Relaxed structures from a DFT study of F at the coincidence interface of Ir(111) with Ti(0001)

They can include metastable forms and reference structures, such as a clean host or a free molecule. Learned potentials proposed many of the starting structures, and made any amorphous part.

A periodic cell (FIr96Ti52), relaxed in r2SCAN with the first 29 atoms held:
149
Lattice="10.8748 0 0 -5.4374 9.4178 0 -5.4374 3.1393 22.3239" pbc="T T T"
Ti -0.002 6.284 19.04
Ti -1.006 3.312 19.089
Ti 2.098 4.224 19.104
Ti -5.723 4.814 19.077
Ti -2.835 5.494 19.104
Ti 3.073 6.9 19.089
Ti -4.778 7.693 19.085
Ti -2.073 8.639 19.089
Ti 0.731 9.132 19.104
Ti -7.268 9.715 19.085
Ti -4.272 10.86 19.085
Ti -1.306 11.481 19.077
Ti -9.289 11.973 19.077
Ir 2.733 3.051 21.202
Ir 5.435 3.144 21.175
Ir -2.685 3.217 21.197
Ir 0.084 3.154 21.236
Ir -4.169 5.532 21.202
Ir -1.327 5.504 21.198
Ir 1.336 5.526 21.198
Ir 3.996 5.493 21.197
Ir -2.755 7.774 21.236
Ir -0.015 7.821 21.198
Ir 2.666 7.923 21.236
Ir -1.316 10.141 21.197
Ir 1.43 10.268 21.202
Ir -5.53 7.881 21.323
Ir -4.059 10.115 21.323
Ir -6.73 10.272 21.323
Ir -0.02 1.565 1.167
Ir 2.699 1.581 1.168
Ir 5.457 1.574 1.168
Ir 8.158 1.556 1.168
Ir -1.404 3.92 1.194
Ir 1.317 3.914 1.193
Ir 4.065 3.91 1.169
Ir 6.784 3.948 1.168
Ir -2.713 6.327 1.192
Ir -0.001 6.284 1.227
Ir 2.746 6.251 1.194
Ir 5.45 6.295 1.168
Ir 1.391 8.61 1.192
Ir 4.094 8.627 1.167
Ir -4.079 8.659 1.167
Ir -1.348 8.679 1.194
Ir 1.353 0.797 3.379
Ir 4.078 0.806 3.391
Ir 6.797 0.786 3.391
Ir 9.511 0.781 3.379
Ir -0.02 3.134 3.387
Ir 2.714 3.144 3.391
Ir 5.436 3.144 3.394
Ir 8.14 3.136 3.39
Ir -1.371 5.499 3.395
Ir 1.362 5.489 3.396
Ir 4.089 5.49 3.391
Ir 6.796 5.502 3.391
Ir 2.735 7.841 3.388
Ir -2.718 7.874 3.387
Ir 0.006 7.86 3.396
Ir 5.445 7.855 3.379
Ir 1.355 2.343 5.597
Ir -1.363 2.36 5.598
Ir 4.08 2.352 5.611
Ir 6.799 2.365 5.61
Ir -2.737 4.724 5.599
Ir -0.009 4.705 5.585
Ir 2.716 4.693 5.6
Ir 5.428 4.713 5.611
Ir -4.092 7.077 5.597
Ir -1.366 7.078 5.585
Ir 1.369 7.067 5.585
Ir 4.078 7.064 5.599
Ir -5.439 9.422 5.598
Ir -2.718 9.424 5.598
Ir 0.016 9.432 5.6
Ir 2.732 9.428 5.597
Ir -0.002 6.282 7.748
Ir -0.022 1.574 7.825
Ir 2.733 1.568 7.827
Ir 5.454 1.583 7.828
Ir 8.152 1.589 7.826
Ir -1.394 3.946 7.786
Ir 1.345 3.886 7.789
Ir 4.076 3.908 7.828
Ir 6.779 3.937 7.827
Ir 2.718 6.245 7.786
Ir -2.75 6.315 7.789
Ir 5.424 6.272 7.826
Ir 1.402 8.646 7.789
Ir 4.088 8.618 7.824
Ir -4.068 8.656 7.824
Ir -1.329 8.656 7.786
Ir 1.315 5.455 9.941
Ir -1.376 5.556 9.942
Ir 0.058 7.836 9.94
Ir -0.075 3.147 10.089
Ir 2.672 3.082 10.123
Ir 5.437 3.143 10.138
Ir -2.736 3.231 10.14
Ir 4.009 5.438 10.139
Ir -4.11 5.567 10.123
Ir 2.751 7.786 10.086
Ir -5.428 7.883 10.119
Ir -2.68 7.914 10.087
Ir -6.775 10.181 10.121
Ir -4.112 10.2 10.121
Ir -1.275 10.177 10.139
Ir 1.435 10.198 10.121
Ti -2.117 2.026 12.236
Ti 3.857 3.696 12.245
Ti -4.159 4.234 12.247
Ti -1.271 4.741 12.2
Ti 1.975 5.943 12.199
Ti 4.748 6.57 12.236
Ti -0.691 8.155 12.199
Ti -2.621 10.245 12.235
Ti 0.315 10.908 12.246
Ti 0.972 2.92 12.254
Ti -3.391 7.12 12.253
Ti 2.43 8.798 12.255
Ti -5.432 9.419 12.293
F 0.004 6.281 12.57
Ti -3.761 2.627 14.501
Ti -0.852 3.316 14.524
Ti 2.11 4.115 14.518
Ti 5.049 4.849 14.5
Ti -2.928 5.539 14.52
Ti 2.997 7.023 14.524
Ti -2.138 8.504 14.523
Ti 0.822 9.19 14.52
Ti -1.281 11.368 14.5
Ti 0.004 6.285 14.575
Ti -4.982 7.751 14.566
Ti -7.108 9.863 14.566
Ti -4.215 10.648 14.567
Ti 0.838 2.976 16.803
Ti 3.762 3.671 16.833
Ti -4.144 4.327 16.833
Ti -1.252 5.027 16.781
Ti 1.713 5.826 16.782
Ti -6.229 6.552 16.827
Ti -3.285 7.21 16.803
Ti -0.464 7.995 16.782
Ti 2.443 8.662 16.803
Ti -2.558 10.17 16.827
Ti 0.376 10.848 16.833
Ti -7.529 11.543 16.828
Ti -5.44 9.421 16.875

A periodic cell (FIr96Ti52), relaxed in r2SCAN with the first 29 atoms held:
149
Lattice="10.8748 0 0 -5.4374 9.4178 0 -5.4374 3.1393 22.3239" pbc="T T T"
Ti -0.002 6.284 19.04
Ti -1.006 3.312 19.089
Ti 2.098 4.224 19.104
Ti -5.723 4.814 19.077
Ti -2.835 5.494 19.104
Ti 3.073 6.9 19.089
Ti -4.778 7.693 19.085
Ti -2.073 8.639 19.089
Ti 0.731 9.132 19.104
Ti -7.268 9.715 19.085
Ti -4.272 10.86 19.085
Ti -1.306 11.481 19.077
Ti -9.289 11.973 19.077
Ir 2.733 3.051 21.202
Ir 5.435 3.144 21.175
Ir -2.685 3.217 21.197
Ir 0.084 3.154 21.236
Ir -4.169 5.532 21.202
Ir -1.327 5.504 21.198
Ir 1.336 5.526 21.198
Ir 3.996 5.493 21.197
Ir -2.755 7.774 21.236
Ir -0.015 7.821 21.198
Ir 2.666 7.923 21.236
Ir -1.316 10.141 21.197
Ir 1.43 10.268 21.202
Ir -5.53 7.881 21.323
Ir -4.059 10.115 21.323
Ir -6.73 10.272 21.323
Ir 0.003 1.542 1.17
Ir 8.178 1.533 1.171
Ir 2.72 1.561 1.171
Ir 5.476 1.556 1.169
Ir -1.381 3.898 1.194
Ir 1.337 3.894 1.191
Ir 4.084 3.891 1.166
Ir 6.804 3.928 1.168
Ir 2.765 6.234 1.19
Ir -2.691 6.307 1.191
Ir 0.02 6.266 1.226
Ir 5.472 6.276 1.162
Ir -4.056 8.639 1.167
Ir 1.412 8.592 1.192
Ir 4.116 8.606 1.165
Ir -1.325 8.66 1.198
Ir 9.543 0.743 3.383
Ir 1.391 0.758 3.384
Ir 4.112 0.771 3.396
Ir 6.829 0.751 3.396
Ir 0.014 3.102 3.383
Ir 2.748 3.113 3.388
Ir 5.466 3.112 3.392
Ir 8.17 3.104 3.386
Ir -1.336 5.469 3.393
Ir 1.398 5.461 3.393
Ir 4.125 5.462 3.383
Ir 6.828 5.472 3.385
Ir -2.682 7.839 3.391
Ir 0.039 7.829 3.401
Ir 2.768 7.807 3.385
Ir 5.478 7.817 3.374
Ir -1.324 2.308 5.58
Ir 1.4 2.294 5.585
Ir 4.119 2.311 5.609
Ir 6.832 2.328 5.606
Ir -2.692 4.68 5.586
Ir 0.042 4.663 5.576
Ir 2.763 4.66 5.594
Ir 5.47 4.678 5.605
Ir -4.036 7.028 5.605
Ir -1.307 7.033 5.596
Ir 1.421 7.03 5.589
Ir 4.127 7.024 5.601
Ir -5.392 9.367 5.594
Ir -2.672 9.371 5.609
Ir 0.055 9.386 5.61
Ir 2.768 9.383 5.606
Ir -1.331 3.873 7.746
Ir 0.041 1.485 7.789
Ir 2.782 1.5 7.822
Ir 5.491 1.526 7.829
Ir 8.188 1.537 7.809
Ir 1.414 3.83 7.757
Ir 4.125 3.859 7.821
Ir 6.818 3.895 7.806
Ir -2.649 6.248 7.793
Ir 0.087 6.233 7.757
Ir 2.784 6.196 7.808
Ir 5.494 6.231 7.84
Ir -4 8.585 7.839
Ir -1.273 8.593 7.82
Ir 1.436 8.593 7.819
Ir 4.13 8.577 7.825
Ir 0.031 3.04 9.906
Ir -1.24 5.419 9.92
Ir -2.674 3.158 10.02
Ir 1.407 5.348 10.001
Ir 2.747 3.005 10.118
Ir 5.472 3.096 10.129
Ir -3.981 5.518 10.108
Ir 0.171 7.738 10.079
Ir 2.839 7.737 10.088
Ir -5.377 7.792 10.137
Ir -2.555 7.765 10.149
Ir -6.75 10.135 10.136
Ir -4.054 10.098 10.144
Ir -1.236 10.11 10.127
Ir 1.464 10.183 10.145
Ir 4.126 5.418 10.153
Ti -2.328 2.142 12.201
Ti 0.966 3.188 12.154
Ti -4.403 4.396 12.231
Ti -1.762 5.426 12.216
Ti 1.546 6.136 12.241
Ti 2.25 8.84 12.226
Ti -2.653 10.375 12.224
Ti 3.725 3.856 12.256
Ti 4.445 6.732 12.295
Ti -3.713 7.511 12.274
Ti -0.749 8.219 12.253
Ti -5.595 9.634 12.296
Ti 0.22 10.995 12.251
F -0.962 3.631 12.604
Ti 4.055 2.067 14.497
Ti -3.881 2.773 14.516
Ti 2.003 4.257 14.507
Ti -3.146 5.732 14.518
Ti -0.081 6.44 14.523
Ti 2.82 7.131 14.546
Ti -2.241 8.57 14.52
Ti 0.683 9.288 14.498
Ti -7.294 9.994 14.547
Ti -4.284 10.77 14.543
Ti -0.935 3.335 14.605
Ti 4.918 4.963 14.556
Ti -5.157 7.908 14.59
Ti -1.309 5.109 16.732
Ti 0.812 3.042 16.801
Ti 3.705 3.723 16.836
Ti -4.187 4.385 16.843
Ti 1.653 5.884 16.791
Ti -6.293 6.618 16.834
Ti -3.35 7.268 16.816
Ti -0.513 8.041 16.787
Ti 2.383 8.718 16.803
Ti -2.606 10.208 16.823
Ti 0.325 10.904 16.831
Ti -7.605 11.589 16.849
Ti -5.508 9.51 16.865

A periodic cell (FIr96Ti52), relaxed in r2SCAN with the first 29 atoms held:
149
Lattice="10.8748 0 0 -5.4374 9.4178 0 -5.4374 3.1393 22.3239" pbc="T T T"
Ti -0.002 6.284 19.04
Ti -1.006 3.312 19.089
Ti 2.098 4.224 19.104
Ti -5.723 4.814 19.077
Ti -2.835 5.494 19.104
Ti 3.073 6.9 19.089
Ti -4.778 7.693 19.085
Ti -2.073 8.639 19.089
Ti 0.731 9.132 19.104
Ti -7.268 9.715 19.085
Ti -4.272 10.86 19.085
Ti -1.306 11.481 19.077
Ti -9.289 11.973 19.077
Ir 2.733 3.051 21.202
Ir 5.435 3.144 21.175
Ir -2.685 3.217 21.197
Ir 0.084 3.154 21.236
Ir -4.169 5.532 21.202
Ir -1.327 5.504 21.198
Ir 1.336 5.526 21.198
Ir 3.996 5.493 21.197
Ir -2.755 7.774 21.236
Ir -0.015 7.821 21.198
Ir 2.666 7.923 21.236
Ir -1.316 10.141 21.197
Ir 1.43 10.268 21.202
Ir -5.53 7.881 21.323
Ir -4.059 10.115 21.323
Ir -6.73 10.272 21.323
Ir -0.009 1.569 1.169
Ir 2.71 1.586 1.168
Ir 5.468 1.578 1.167
Ir 8.168 1.562 1.171
Ir -1.393 3.925 1.194
Ir 1.327 3.92 1.192
Ir 4.075 3.916 1.169
Ir 6.794 3.952 1.166
Ir -2.702 6.33 1.188
Ir 0.009 6.29 1.227
Ir 2.757 6.259 1.194
Ir 5.461 6.302 1.167
Ir 1.403 8.615 1.194
Ir 4.105 8.634 1.17
Ir -4.068 8.665 1.165
Ir -1.336 8.683 1.192
Ir 1.373 0.803 3.381
Ir 4.098 0.811 3.388
Ir 6.815 0.794 3.392
Ir 9.527 0.792 3.387
Ir -0.003 3.146 3.386
Ir 8.157 3.146 3.39
Ir 2.732 3.152 3.387
Ir 5.455 3.153 3.391
Ir -1.355 5.51 3.395
Ir 1.379 5.5 3.395
Ir 4.109 5.501 3.387
Ir 6.817 5.512 3.387
Ir -2.7 7.879 3.382
Ir 0.021 7.869 3.397
Ir 2.751 7.851 3.39
Ir 5.465 7.862 3.379
Ir -1.34 2.376 5.601
Ir 1.378 2.355 5.587
Ir 4.103 2.358 5.6
Ir 6.822 2.375 5.609
Ir -2.713 4.736 5.599
Ir 0.013 4.723 5.587
Ir 2.741 4.71 5.591
Ir 5.451 4.721 5.605
Ir -4.065 7.083 5.601
Ir -1.341 7.087 5.592
Ir 1.394 7.084 5.589
Ir 4.104 7.08 5.596
Ir -5.414 9.435 5.597
Ir -2.695 9.429 5.596
Ir 0.039 9.439 5.605
Ir 2.756 9.442 5.604
Ir 0.004 1.594 7.819
Ir 2.76 1.562 7.801
Ir 5.484 1.591 7.823
Ir 8.185 1.608 7.829
Ir 1.375 3.903 7.769
Ir 4.11 3.913 7.807
Ir 6.811 3.95 7.824
Ir -1.366 3.973 7.795
Ir -2.709 6.321 7.811
Ir 0.025 6.309 7.752
Ir 2.752 6.269 7.777
Ir 5.457 6.279 7.819
Ir 4.123 8.643 7.832
Ir -4.041 8.66 7.818
Ir -1.293 8.66 7.806
Ir 1.432 8.668 7.804
Ir 1.359 5.49 9.905
Ir 2.714 3.083 10.002
Ir -0.014 3.213 10.049
Ir -1.321 5.613 10.039
Ir 0.149 7.848 10.03
Ir -2.698 3.257 10.121
Ir 4.032 5.447 10.091
Ir -4.088 5.571 10.131
Ir 2.82 7.811 10.092
Ir -5.379 7.892 10.109
Ir -2.66 7.934 10.091
Ir -4.07 10.213 10.114
Ir -1.257 10.185 10.129
Ir 1.47 10.244 10.116
Ir 5.463 3.148 10.157
Ir -6.722 10.223 10.165
Ti -2.182 2.039 12.234
Ti 0.777 2.61 12.214
Ti 3.842 3.66 12.19
Ti 1.701 6.166 12.169
Ti 4.66 6.53 12.213
Ti -3.397 7.037 12.245
Ti -0.714 7.972 12.238
Ti 2.331 8.843 12.237
Ti -2.642 10.104 12.231
Ti 0.24 10.848 12.249
Ti -4.194 4.206 12.257
Ti -1.305 4.795 12.275
Ti -5.514 9.283 12.308
F 1.929 4.222 12.594
Ti -3.82 2.571 14.495
Ti 4.986 4.817 14.501
Ti -2.97 5.5 14.52
Ti -0.099 6.324 14.511
Ti 2.964 7.039 14.517
Ti -2.187 8.459 14.538
Ti 0.736 9.118 14.495
Ti -1.354 11.342 14.504
Ti -0.913 3.266 14.561
Ti 1.913 4.061 14.596
Ti -5.014 7.675 14.564
Ti -7.167 9.856 14.557
Ti -4.269 10.601 14.574
Ti 0.795 2.944 16.838
Ti 3.722 3.664 16.824
Ti -4.166 4.306 16.827
Ti -1.251 5.026 16.777
Ti 1.669 5.84 16.763
Ti -6.255 6.538 16.828
Ti -3.306 7.193 16.805
Ti -0.495 7.976 16.793
Ti 2.411 8.658 16.794
Ti -2.584 10.149 16.833
Ti 0.346 10.83 16.828
Ti -7.563 11.528 16.839
Ti -5.47 9.395 16.869

A periodic cell (FIr96Ti52), relaxed in r2SCAN with the first 29 atoms held:
149
Lattice="10.8748 0 0 -5.4374 9.4178 0 -5.4374 3.1393 22.3239" pbc="T T T"
Ti -0.002 6.284 19.04
Ti -1.006 3.312 19.089
Ti 2.098 4.224 19.104
Ti -5.723 4.814 19.077
Ti -2.835 5.494 19.104
Ti 3.073 6.9 19.089
Ti -4.778 7.693 19.085
Ti -2.073 8.639 19.089
Ti 0.731 9.132 19.104
Ti -7.268 9.715 19.085
Ti -4.272 10.86 19.085
Ti -1.306 11.481 19.077
Ti -9.289 11.973 19.077
Ir 2.733 3.051 21.202
Ir 5.435 3.144 21.175
Ir -2.685 3.217 21.197
Ir 0.084 3.154 21.236
Ir -4.169 5.532 21.202
Ir -1.327 5.504 21.198
Ir 1.336 5.526 21.198
Ir 3.996 5.493 21.197
Ir -2.755 7.774 21.236
Ir -0.015 7.821 21.198
Ir 2.666 7.923 21.236
Ir -1.316 10.141 21.197
Ir 1.43 10.268 21.202
Ir -5.53 7.881 21.323
Ir -4.059 10.115 21.323
Ir -6.73 10.272 21.323
Ir -0.027 1.565 1.167
Ir 2.691 1.581 1.167
Ir 5.448 1.575 1.165
Ir 8.151 1.556 1.166
Ir -1.41 3.921 1.194
Ir 1.31 3.914 1.193
Ir 4.057 3.91 1.167
Ir 6.778 3.949 1.167
Ir -2.72 6.326 1.193
Ir -0.009 6.283 1.228
Ir 2.737 6.25 1.196
Ir 5.442 6.295 1.17
Ir 1.384 8.609 1.191
Ir 4.086 8.628 1.169
Ir -4.087 8.658 1.169
Ir -1.356 8.678 1.193
Ir 1.342 0.798 3.381
Ir 4.068 0.806 3.384
Ir 6.783 0.787 3.384
Ir 9.496 0.785 3.38
Ir -0.032 3.136 3.389
Ir 2.701 3.144 3.392
Ir 5.424 3.142 3.387
Ir 8.128 3.138 3.388
Ir -1.381 5.498 3.399
Ir 1.349 5.488 3.399
Ir 4.076 5.488 3.388
Ir 6.785 5.5 3.389
Ir 2.719 7.841 3.388
Ir -2.728 7.872 3.388
Ir -0.007 7.86 3.397
Ir 5.432 7.853 3.382
Ir 1.34 2.345 5.602
Ir -1.379 2.361 5.6
Ir 4.066 2.353 5.604
Ir 6.783 2.368 5.602
Ir -2.75 4.725 5.605
Ir -0.022 4.704 5.596
Ir 2.697 4.694 5.606
Ir 5.412 4.714 5.604
Ir -4.107 7.075 5.594
Ir -1.381 7.073 5.592
Ir 1.347 7.063 5.592
Ir 4.054 7.062 5.592
Ir -5.456 9.424 5.589
Ir -2.731 9.423 5.589
Ir -0.003 9.431 5.598
Ir 2.71 9.429 5.593
Ir -0.038 1.578 7.818
Ir 2.721 1.569 7.816
Ir 5.438 1.588 7.816
Ir 8.127 1.596 7.816
Ir 1.327 3.889 7.813
Ir 4.059 3.911 7.822
Ir 6.758 3.94 7.822
Ir -1.412 3.953 7.808
Ir 2.684 6.236 7.8
Ir -2.77 6.31 7.792
Ir -0.027 6.274 7.77
Ir 5.4 6.273 7.81
Ir -1.345 8.649 7.791
Ir 1.376 8.644 7.789
Ir 4.052 8.624 7.794
Ir -4.088 8.658 7.81
Ir 1.255 5.426 10.031
Ir -1.416 5.592 10.024
Ir 0.056 7.826 9.953
Ir -5.492 7.897 9.982
Ir -0.101 3.118 10.094
Ir 2.685 3.066 10.122
Ir 5.423 3.143 10.148
Ir -2.751 3.224 10.113
Ir 3.985 5.441 10.127
Ir -4.15 5.57 10.128
Ir 2.723 7.789 10.087
Ir -2.709 7.932 10.058
Ir -6.817 10.177 10.107
Ir -4.129 10.191 10.114
Ir -1.284 10.17 10.101
Ir 1.416 10.2 10.129
Ti -2.13 2.106 12.249
Ti 1.088 3.007 12.219
Ti -1.014 4.799 12.232
Ti 1.933 6.001 12.234
Ti 4.819 6.57 12.161
Ti -3.015 6.811 12.173
Ti -0.56 8.076 12.229
Ti -5.465 9.644 12.232
Ti -2.53 10.265 12.196
Ti 3.895 3.756 12.259
Ti -4.102 4.186 12.255
Ti 2.477 8.824 12.253
Ti 0.324 10.894 12.265
F -4.543 7.942 12.773
Ti 0.015 6.309 14.437
Ti -3.752 2.594 14.531
Ti -0.76 3.28 14.528
Ti 2.093 4.17 14.502
Ti 5.104 4.911 14.494
Ti -2.793 5.403 14.504
Ti 3.079 7.007 14.52
Ti 0.866 9.119 14.507
Ti -1.256 11.395 14.499
Ti -1.979 8.543 14.583
Ti -7.101 9.884 14.572
Ti -4.128 10.745 14.591
Ti -5.038 7.685 14.711
Ti 0.867 2.982 16.821
Ti 3.781 3.681 16.822
Ti -4.136 4.334 16.833
Ti -1.185 5.032 16.775
Ti 1.688 5.857 16.768
Ti -3.235 7.186 16.762
Ti -0.416 7.948 16.789
Ti 2.479 8.667 16.803
Ti -2.526 10.173 16.837
Ti 0.385 10.823 16.828
Ti -7.503 11.568 16.831
Ti -6.267 6.527 16.862
Ti -5.41 9.46 16.867

A periodic cell (FIr96Ti52), relaxed in r2SCAN with the first 29 atoms held:
149
Lattice="10.8748 0 0 -5.4374 9.4178 0 -5.4374 3.1393 22.3239" pbc="T T T"
Ti -0.002 6.284 19.04
Ti -1.006 3.312 19.089
Ti 2.098 4.224 19.104
Ti -5.723 4.814 19.077
Ti -2.835 5.494 19.104
Ti 3.073 6.9 19.089
Ti -4.778 7.693 19.085
Ti -2.073 8.639 19.089
Ti 0.731 9.132 19.104
Ti -7.268 9.715 19.085
Ti -4.272 10.86 19.085
Ti -1.306 11.481 19.077
Ti -9.289 11.973 19.077
Ir 2.733 3.051 21.202
Ir 5.435 3.144 21.175
Ir -2.685 3.217 21.197
Ir 0.084 3.154 21.236
Ir -4.169 5.532 21.202
Ir -1.327 5.504 21.198
Ir 1.336 5.526 21.198
Ir 3.996 5.493 21.197
Ir -2.755 7.774 21.236
Ir -0.015 7.821 21.198
Ir 2.666 7.923 21.236
Ir -1.316 10.141 21.197
Ir 1.43 10.268 21.202
Ir -5.53 7.881 21.323
Ir -4.059 10.115 21.323
Ir -6.73 10.272 21.323
Ir -0.022 1.569 1.169
Ir 2.696 1.585 1.169
Ir 5.454 1.577 1.169
Ir 8.155 1.56 1.169
Ir -1.407 3.925 1.195
Ir 1.314 3.919 1.192
Ir 4.062 3.914 1.168
Ir 6.781 3.952 1.168
Ir -2.716 6.331 1.192
Ir -0.004 6.288 1.228
Ir 2.743 6.256 1.195
Ir 5.447 6.3 1.169
Ir 1.388 8.614 1.192
Ir 4.092 8.632 1.169
Ir -4.082 8.663 1.168
Ir -1.351 8.682 1.194
Ir 1.35 0.803 3.383
Ir 4.074 0.811 3.39
Ir 6.793 0.792 3.391
Ir 9.505 0.789 3.383
Ir -0.023 3.143 3.388
Ir 8.136 3.144 3.39
Ir 2.709 3.151 3.391
Ir 5.431 3.15 3.394
Ir -1.375 5.507 3.395
Ir 1.357 5.497 3.397
Ir 4.084 5.497 3.389
Ir 6.792 5.51 3.389
Ir 2.728 7.847 3.389
Ir -2.722 7.879 3.386
Ir 0.001 7.866 3.397
Ir 5.44 7.86 3.383
Ir -1.368 2.372 5.598
Ir 1.35 2.353 5.6
Ir 4.074 2.359 5.609
Ir 6.795 2.374 5.605
Ir -2.744 4.736 5.597
Ir -0.017 4.718 5.59
Ir 2.708 4.704 5.599
Ir 5.422 4.722 5.605
Ir -4.097 7.087 5.601
Ir -1.372 7.088 5.593
Ir 1.36 7.076 5.592
Ir 4.07 7.073 5.598
Ir -5.444 9.43 5.597
Ir -2.723 9.431 5.599
Ir 0.01 9.438 5.602
Ir 2.726 9.436 5.599
Ir -0.031 1.584 7.815
Ir 2.728 1.583 7.826
Ir 5.45 1.595 7.82
Ir 8.147 1.602 7.819
Ir 1.333 3.904 7.788
Ir 4.071 3.921 7.814
Ir 6.77 3.948 7.819
Ir -1.407 3.972 7.791
Ir -2.759 6.323 7.796
Ir -0.013 6.298 7.762
Ir 2.702 6.25 7.796
Ir 5.414 6.28 7.821
Ir 4.082 8.626 7.823
Ir -4.077 8.668 7.826
Ir -1.331 8.666 7.802
Ir 1.395 8.656 7.794
Ir 1.277 5.454 9.985
Ir -1.395 5.609 10.004
Ir 0.077 7.845 9.985
Ir 2.665 3.103 10.082
Ir -2.745 3.247 10.116
Ir -0.106 3.153 10.058
Ir 5.434 3.151 10.141
Ir 3.999 5.451 10.12
Ir -4.133 5.571 10.122
Ir 2.755 7.791 10.079
Ir -5.433 7.893 10.127
Ir -2.698 7.95 10.081
Ir -6.779 10.188 10.115
Ir -4.117 10.217 10.138
Ir -1.28 10.188 10.137
Ir 1.437 10.219 10.114
Ti -2.088 2.055 12.213
Ti 0.923 2.975 12.163
Ti 3.888 3.722 12.18
Ti -4.12 4.205 12.249
Ti -1.181 4.842 12.245
Ti 1.854 5.955 12.228
Ti 4.722 6.552 12.227
Ti -3.35 7.026 12.228
Ti -0.632 7.943 12.243
Ti 2.382 8.786 12.242
Ti -2.607 10.036 12.18
Ti 0.325 10.853 12.24
Ti -5.47 9.384 12.282
F 2.556 2.391 13.397
Ti -3.738 2.574 14.502
Ti -0.855 3.295 14.536
Ti 2.076 4.184 14.534
Ti 5.084 4.848 14.498
Ti -2.882 5.519 14.498
Ti 0.029 6.255 14.465
Ti 3.001 7.014 14.533
Ti -2.123 8.427 14.541
Ti 0.818 9.12 14.506
Ti -4.951 7.738 14.556
Ti -7.12 9.837 14.561
Ti -4.245 10.634 14.6
Ti -1.209 11.327 14.583
Ti 0.849 2.975 16.792
Ti 3.772 3.684 16.819
Ti -4.127 4.307 16.827
Ti -1.224 5.04 16.772
Ti 1.688 5.846 16.786
Ti -6.227 6.546 16.825
Ti -3.289 7.18 16.806
Ti -0.454 7.955 16.778
Ti 2.448 8.66 16.805
Ti -2.553 10.126 16.817
Ti 0.408 10.822 16.844
Ti -7.511 11.537 16.833
Ti -5.443 9.404 16.876
